Relaxed surfaces of Te3Sr4BiLi (Pmmn)

Miller indices refer to the conventional cell with roughly a = 4.7 Å, b = 16.1 Å, c = 8.2 Å. A slab's termination, or an adsorbate's site, needn't be the most stable one. Unless it was free, the lattice is the bulk crystal's, which may come from another functional.

A (001) slab (4 Bi, 4 Li, 16 Sr and 12 Te atoms), relaxed in r2SCAN+rVV10:
36
Lattice="4.7531 0 0 0 15.9559 0 0 0 33.1128" pbc="T T F"
Te 3.565 11.967 7.858
Sr 1.188 9.956 9.069
Sr 1.188 13.978 9.069
Te 3.565 8.033 10.363
Te 3.565 15.901 10.363
Li 3.565 11.967 10.506
Sr 1.188 1.729 11.759
Sr 1.188 6.249 11.759
Bi 1.188 11.967 11.902
Bi 3.565 3.989 12.968
Sr 3.565 9.892 13.198
Sr 3.565 14.042 13.198
Li 1.188 3.989 14.372
Te 1.188 0.024 14.563
Te 1.188 7.954 14.563
Sr 3.565 1.905 15.877
Sr 3.565 6.073 15.877
Te 3.565 11.967 16.005
Te 1.188 3.989 17.108
Sr 1.188 9.883 17.236
Sr 1.188 14.05 17.236
Te 3.565 8.001 18.55
Te 3.565 15.932 18.55
Li 3.565 11.967 18.741
Sr 1.188 1.914 19.915
Sr 1.188 6.064 19.915
Bi 1.188 11.967 20.145
Bi 3.565 3.989 21.21
Sr 3.565 9.706 21.354
Sr 3.565 14.227 21.354
Li 1.188 3.989 22.606
Te 1.188 0.055 22.75
Te 1.188 7.923 22.75
Sr 3.565 1.978 24.044
Sr 3.565 6 24.044
Te 1.188 3.989 25.255

A (101) slab (6 Bi, 6 Li, 24 Sr and 18 Te atoms), relaxed in r2SCAN+rVV10:
54
Lattice="9.4888 0 0 0 15.9559 0 0 0 31.8719" pbc="T T F"
Li 5.944 11.967 7.769
Bi 3.613 11.967 9.174
Te 8.215 11.967 9.207
Sr 1.162 9.981 10.499
Sr 1.162 13.952 10.499
Sr 5.966 9.941 10.632
Sr 5.966 13.993 10.632
Te 8.339 7.993 11.79
Te 8.339 15.941 11.79
Te 3.544 7.993 11.86
Li 3.563 11.967 11.912
Te 3.544 15.941 11.86
Sr 5.987 1.779 13.131
Sr 5.987 6.199 13.131
Sr 1.149 1.783 13.306
Sr 1.149 6.195 13.306
Bi 1.206 11.967 13.316
Te 5.882 11.967 13.35
Te 3.596 3.989 14.356
Bi 8.293 3.989 14.369
Sr 3.571 9.853 14.625
Sr 8.279 9.915 14.562
Sr 8.279 14.019 14.562
Sr 3.571 14.081 14.625
Li 5.938 3.989 15.793
Te 5.937 0.048 15.887
Te 5.937 7.93 15.887
Te 1.171 8.026 15.985
Te 1.171 15.908 15.985
Li 1.17 11.967 16.079
Sr 3.536 1.875 17.247
Sr 3.536 6.103 17.247
Sr 8.318 1.937 17.31
Sr 8.318 6.041 17.31
Te 3.512 11.967 17.516
Bi 8.304 11.967 17.502
Te 1.226 3.989 18.522
Bi 5.902 3.989 18.555
Sr 5.959 9.761 18.566
Sr 5.959 14.173 18.566
Sr 1.121 9.757 18.741
Sr 1.121 14.177 18.741
Te 3.564 0.015 20.012
Li 3.545 3.989 19.96
Te 3.564 7.963 20.012
Te 8.258 0.015 20.082
Te 8.258 7.963 20.082
Sr 1.142 1.963 21.24
Sr 1.142 6.015 21.24
Sr 5.946 2.003 21.373
Sr 5.946 5.975 21.373
Bi 3.494 3.989 22.698
Te 8.381 3.989 22.665
Li 1.164 3.989 24.103

A (012) slab (6 Bi, 6 Li, 24 Sr and 18 Te atoms), relaxed in r2SCAN+rVV10 with the first 30 atoms held:
54
Lattice="4.7531 0 0 0 32.9515 0 0 0 30.5655" pbc="T T F"
Li 1.188 19.823 12.284
Sr 1.188 30.26 12.403
Sr 3.565 13.783 12.494
Sr 1.188 5.691 13.06
Sr 3.565 22.211 13.139
Te 1.188 16.003 13.296
Te 3.565 32.401 13.293
Sr 1.188 26.193 13.45
Sr 3.565 9.761 13.529
Sr 1.188 1.669 14.095
Sr 3.565 18.144 14.186
Li 3.565 28.581 14.305
Bi 3.565 4.031 14.94
Te 1.188 20.499 14.912
Te 1.188 8.205 15.303
Te 3.565 24.747 15.263
Bi 1.188 28.921 15.626
Te 3.565 12.452 15.653
Li 1.188 4.371 16.261
Sr 1.188 14.807 16.38
Sr 3.565 31.283 16.47
Sr 1.188 23.19 17.037
Sr 3.565 6.759 17.116
Te 1.188 0.551 17.273
Te 3.565 16.949 17.27
Sr 1.188 10.74 17.426
Sr 3.565 27.26 17.506
Sr 1.188 19.168 18.072
Sr 3.565 2.692 18.163
Li 3.565 13.129 18.281
Te 3.565 10.396 7.84
Sr 1.188 12.624 8.502
Te 3.565 14.865 9.227
Sr 1.188 21.269 9.434
Sr 1.188 8.73 9.556
Sr 1.188 16.867 10.154
Li 3.565 11.044 10.413
Bi 3.565 19.378 10.753
Te 3.565 7.214 11.261
Te 1.188 23.532 11.406
Bi 1.188 11.481 11.737
Te 3.565 27.978 11.785
Te 1.188 4.974 18.781
Bi 3.565 21.47 18.829
Te 3.565 9.419 19.159
Te 1.188 25.737 19.304
Bi 1.188 13.573 19.812
Li 1.188 21.907 20.153
Sr 3.565 16.085 20.412
Sr 3.565 24.221 21.01
Sr 3.565 11.683 21.132
Te 1.188 18.087 21.339
Sr 3.565 20.327 22.063
Te 1.188 22.555 22.725

A (103) slab (10 Bi, 10 Li, 40 Sr and 30 Te atoms), relaxed in r2SCAN+rVV10:
90
Lattice="15.9559 0 0 0 16.4552 0 0 0 27.3475" pbc="T T F"
Li 11.967 8.403 7.639
Bi 11.967 11.14 7.745
Te 3.989 5.121 7.828
Te 7.986 16.422 7.773
Te 15.948 16.422 7.773
Sr 1.857 2.559 8.027
Sr 6.121 2.559 8.027
Sr 9.802 13.764 7.967
Sr 14.132 13.764 7.967
Te 11.967 7.095 9.981
Te 0.042 4.11 10.126
Te 7.936 4.11 10.126
Sr 2.012 6.715 10.124
Sr 5.966 6.715 10.124
Bi 11.967 15.2 10.137
Bi 3.989 1.2 10.201
Sr 9.773 1.39 10.171
Sr 14.161 1.39 10.171
Li 3.989 3.95 10.235
Te 3.989 9.367 10.18
Sr 9.955 9.718 10.242
Sr 13.978 9.718 10.242
Te 7.997 12.375 10.188
Li 11.967 12.448 10.166
Te 15.937 12.375 10.188
Sr 1.764 15.171 10.259
Sr 6.214 15.171 10.259
Sr 9.929 5.575 12.292
Sr 14.004 5.575 12.292
Sr 1.948 10.894 12.31
Sr 6.03 10.894 12.31
Bi 11.967 2.794 12.422
Te 0.063 8.199 12.383
Te 7.915 8.199 12.383
Te 3.989 13.663 12.433
Te 11.967 11.105 12.52
Te 8.063 0.046 12.614
Te 15.87 0.046 12.614
Li 11.967 0.085 12.553
Sr 1.867 2.747 12.6
Sr 6.111 2.747 12.6
Bi 3.989 5.398 12.591
Li 3.989 8.134 12.565
Sr 9.863 13.748 12.562
Sr 14.071 13.748 12.562
Sr 9.845 9.609 14.747
Sr 14.089 9.609 14.747
Te 0.085 12.311 14.734
Te 7.893 12.311 14.734
Te 3.989 1.252 14.828
Li 11.967 4.223 14.783
Bi 11.967 6.959 14.757
Li 3.989 12.272 14.795
Sr 1.885 15.064 14.786
Sr 6.093 15.064 14.786
Bi 3.989 9.562 14.926
Te 11.967 15.149 14.915
Sr 9.926 1.462 15.038
Sr 14.008 1.462 15.038
Te 8.041 4.158 14.965
Te 15.893 4.158 14.965
Sr 1.952 6.781 15.056
Sr 6.026 6.781 15.056
Sr 1.977 2.639 17.105
Sr 6.001 2.639 17.105
Li 11.967 8.406 17.113
Bi 11.967 11.157 17.146
Sr 9.742 13.641 17.088
Sr 14.192 13.641 17.088
Te 11.967 2.99 17.168
Sr 9.99 5.641 17.224
Sr 13.944 5.641 17.224
Te 8.02 8.246 17.222
Te 15.913 8.246 17.222
Sr 1.795 10.967 17.176
Sr 6.183 10.967 17.176
Bi 3.989 13.612 17.211
Te 0.019 16.437 17.16
Li 3.989 16.364 17.181
Te 7.959 16.437 17.16
Te 3.989 5.261 17.366
Sr 9.835 9.798 19.321
Sr 14.098 9.798 19.321
Sr 1.824 15.048 19.381
Sr 6.154 15.048 19.381
Te 11.967 7.235 19.52
Bi 3.989 1.216 19.603
Te 0.008 12.39 19.575
Te 7.97 12.39 19.575
Li 3.989 3.954 19.709
